Relaxed structures from a DFT study of the etch step (*O)2SiF2 + HF(g) → (*O)SiF3 + *OH (HF breaking the Si-O back bond, with a neighbouring group of the surface as the proton's relay; once the site has reacted with 1 HF) on amorphous SiO2 with 4.1 OH per nm²

They can include metastable forms and reference structures, such as a clean host or a free molecule. Learned potentials proposed many of the starting structures, and made any amorphous part.

A slab (F3H13O59Si29), relaxed in r2SCAN+rVV10 with the first 34 atoms held:
104
Lattice="12.0481 0 0 -0.1842 12.0409 0 0 0 27.5" pbc="T T F"
H 6.495 8.504 6
H 1.397 2.37 6.221
H 5.891 4.253 6.189
H 11.44 11.547 6.235
O 0.269 11.591 6.618
O 0.771 2.226 6.933
O 8.161 3.645 7.092
H 10.633 4.226 7.212
Si 6.606 3.958 7.436
Si 6.571 8.685 7.449
Si 0.771 0.764 7.654
O 7.192 10.182 7.743
H 2.94 4.14 7.884
Si 9.444 3.98 8.027
O 5.941 2.668 8.148
O 7.549 7.546 8.092
O 5.076 8.57 8.086
O 2.237 0.405 8.21
O 6.488 5.182 8.481
O 9.145 0.083 8.704
O 11.695 0.874 8.784
O 9.067 5.368 8.81
O 3.884 10.753 8.875
O 9.703 2.679 8.951
Si 7.654 6.183 8.968
Si 7.948 10.878 9
Si 3.326 0.06 9.347
Si 10.2 1.178 9.301
Si 4.285 9.267 9.312
O 8.806 9.659 9.647
O 2.968 8.441 9.835
O 6.863 11.426 10.101
O 5.329 9.28 10.562
O 2.308 11.819 10.685
Si 2.984 4.282 9.342
O 2.881 5.87 9.528
O 4.454 1.176 9.653
Si 5.347 2.524 9.659
O 4.382 3.772 9.97
O 1.814 3.525 10.169
O 7.322 6.437 10.528
Si 2.898 7.036 10.612
O 6.503 2.605 10.796
O 10.305 1.057 10.905
Si 9.187 9.469 11.214
O 11.674 3.213 11.444
O 1.539 6.985 11.466
O 4.252 6.984 11.512
O 10.662 10.002 11.528
O 8.993 3.166 11.74
Si 1.224 3.276 11.661
O 9.059 7.927 11.69
Si 7.082 11.471 11.714
Si 10.398 2.35 11.892
Si 5.027 8.37 11.894
Si 7.568 2.422 12
Si 7.696 7.059 11.963
O 7.925 0.847 12.073
O 8.135 10.316 12.091
Si 1.987 0.245 12.152
O 1.86 1.88 12.242
H 10.819 6.75 12.166
O 11.329 5.987 12.469
O 6.466 7.983 12.51
O 0.353 11.666 12.465
O 1.491 4.588 12.623
Si 0.892 6.113 12.664
O 5.834 11.299 12.73
O 3.991 9.17 12.824
Si 11.301 10.585 12.898
O 8.006 5.971 13.099
O 2.8 11.586 13.227
O 10.676 1.894 13.406
O 7.064 2.794 13.489
O 11.897 9.274 13.64
O 10.204 11.328 13.842
Si 3.354 10.206 13.889
O 1.201 6.971 14.014
H 10.489 5.509 14.08
Si 5.902 11.296 14.388
Si 10.229 0.789 14.49
Si 8.508 6.262 14.635
Si 0.894 8.468 14.572
O 2.216 9.387 14.688
H 8.018 10.703 14.766
O 6.154 0.768 14.928
O 8.68 1.047 14.861
Si 7.294 1.921 14.865
O 9.917 5.519 14.864
O 8.676 7.861 14.881
H 7.925 8.472 14.855
O 7.129 10.357 14.908
O 4.535 10.619 14.907
O 7.389 5.619 15.647
O 11.215 0.948 15.756
H 7.25 3.854 15.962
O 0.257 8.293 16.047
O 7.203 2.894 16.125
H 11.122 0.324 16.479
H 7.289 6.065 16.492
F 10.476 10.051 16.665
Si 11.251 8.76 17.138
F 10.211 7.645 17.475
F -0.059 9.141 18.465

A slab (F3H13O59Si29), relaxed in r2SCAN+rVV10 with the first 34 atoms held:
104
Lattice="12.0481 0 0 -0.1842 12.0409 0 0 0 27.5" pbc="T T F"
H 6.495 8.504 6
H 1.397 2.37 6.221
H 5.891 4.253 6.189
H 11.44 11.547 6.236
O 0.269 11.59 6.618
O 0.771 2.226 6.933
O 8.161 3.645 7.092
H 10.634 4.226 7.212
Si 6.606 3.958 7.436
Si 6.571 8.685 7.449
Si 0.771 0.764 7.654
O 7.192 10.182 7.744
H 2.94 4.14 7.884
Si 9.444 3.98 8.027
O 5.941 2.668 8.148
O 7.549 7.546 8.092
O 5.076 8.57 8.086
O 2.237 0.405 8.21
O 6.488 5.182 8.481
O 9.145 0.083 8.704
O 11.695 0.874 8.784
O 9.067 5.368 8.81
O 3.884 10.753 8.875
O 9.703 2.679 8.951
Si 7.654 6.183 8.968
Si 7.948 10.878 9
Si 3.326 0.06 9.346
Si 10.2 1.178 9.301
Si 4.285 9.267 9.312
O 8.806 9.659 9.647
O 2.968 8.441 9.835
O 6.863 11.426 10.101
O 5.329 9.28 10.562
O 2.308 11.819 10.685
Si 2.985 4.283 9.342
O 2.902 5.873 9.521
O 4.457 1.173 9.652
Si 5.35 2.521 9.661
O 4.377 3.763 9.974
O 1.803 3.545 10.172
O 7.31 6.449 10.522
Si 2.891 7.035 10.609
O 6.505 2.604 10.798
O 10.297 1.051 10.905
Si 9.196 9.47 11.212
O 11.659 3.215 11.447
O 1.516 6.962 11.44
O 4.235 6.99 11.527
O 10.674 9.99 11.535
Si 1.21 3.28 11.659
O 9.059 7.926 11.687
Si 7.084 11.463 11.719
O 8.989 3.153 11.77
Si 10.394 2.333 11.905
Si 5.015 8.379 11.896
Si 7.555 2.419 12.02
Si 7.688 7.074 11.953
O 7.906 0.843 12.095
O 8.144 10.311 12.087
Si 1.991 0.248 12.151
O 1.846 1.882 12.234
H 10.806 6.748 12.222
O 11.323 5.995 12.541
O 6.455 7.988 12.516
O 0.377 11.635 12.47
O 1.481 4.584 12.633
Si 0.894 6.114 12.669
O 5.838 11.254 12.73
O 3.979 9.181 12.821
Si 11.309 10.573 12.909
O 7.996 5.967 13.073
O 2.826 11.621 13.222
O 10.701 1.856 13.404
O 7.03 2.806 13.498
O 11.884 9.251 13.66
Si 3.366 10.238 13.884
O 10.229 11.321 13.851
O 1.252 6.985 14
H 10.442 5.368 14.141
Si 5.934 11.272 14.392
Si 10.213 0.764 14.503
H 7.475 9.612 14.538
Si 8.471 6.165 14.62
Si 0.925 8.476 14.566
O 2.218 9.426 14.677
O 8.572 7.79 14.794
O 6.175 0.743 14.924
O 8.709 1.169 14.887
Si 7.272 1.931 14.877
O 9.829 5.343 14.893
O 7.209 10.453 14.931
O 4.539 10.627 14.909
H 9.011 8.138 15.58
O 7.392 5.549 15.681
O 11.179 0.769 15.799
H 6.628 6.088 15.895
H 7.211 3.831 16.045
O 0.335 8.261 16.056
O 7.098 2.872 16.156
H 11.05 1.446 16.464
F 10.04 8.658 17.081
Si 11.594 8.651 17.371
F -0.068 10.065 17.908
F 11.854 7.598 18.494
